Relaxed crystal structures

InTeBr (P21/c), relaxed in PBE:
{"group": "P2_1/c", "cell": {"a": 8.318, "b": 7.72, "c": 8.548, "beta": 117.22}, "sites": [["In", "4e", 0.0329, 0.2009, 0.3915], ["Te", "4e", 0.1884, 0.6375, 0.9348], ["Br", "4e", 0.3001, 0.1041, 0.0825]]}

NaInTe2 (I-42d), relaxed in PBE:
{"group": "I-42d", "cell": {"a": 7.217, "c": 12.194}, "sites": [["Na", "4a", 0, 0, 0], ["In", "4b", 0, 0, 0.5], ["Te", "8d", 0.2832, 0.25, 0.125]]}

NaInSe2 (R-3m), relaxed in PBE:
{"group": "R-3m", "cell": {"a": 4.038, "c": 21.167}, "sites": [["Na", "3a", 0, 0, 0], ["In", "3b", 0, 0, 0.5], ["Se", "6c", 0, 0, 0.2402]]}
